Relaxed structures: MoS2 on InSe

In the stack, the two sheets are strained by up to about 3% to share a cell.

The stack (In8Mo7S14Se8), relaxed in r2SCAN+rVV10:
37
Lattice="8.2126 0 0 -4.1063 7.1124 0 0 0 25.8614" pbc="T T F"
Se 0 2.371 7.037
Se 4.106 2.371 7.036
Se -2.053 5.927 7.038
Se 2.053 5.927 7.037
In 0 0 8.267
In 4.107 0.001 8.267
In 2.053 3.555 8.268
In 6.159 3.556 8.267
In 4.109 0.002 11.071
In 8.211 0 11.073
In 2.053 3.555 11.072
In 6.158 3.555 11.069
Se -0.007 2.375 12.3
Se 4.107 2.372 12.305
Se -2.046 5.928 12.291
Se 2.051 5.921 12.303
S 3.829 0.842 15.724
S 0.903 1.859 15.732
S 6.175 2.881 15.719
S 3.242 3.899 15.721
S 0.309 4.911 15.717
S -2.63 5.928 15.742
S 2.662 6.949 15.731
Mo 0.31 0.171 17.316
Mo 5.59 1.187 17.304
Mo 2.659 2.202 17.305
Mo -0.276 3.218 17.301
Mo 5.001 4.233 17.307
Mo 2.069 5.252 17.303
Mo -0.863 6.264 17.306
S 3.831 0.846 18.883
S 0.899 1.866 18.886
S 6.178 2.879 18.881
S 3.241 3.896 18.884
S 0.31 4.909 18.881
S -2.621 5.925 18.889
S 2.653 6.945 18.888
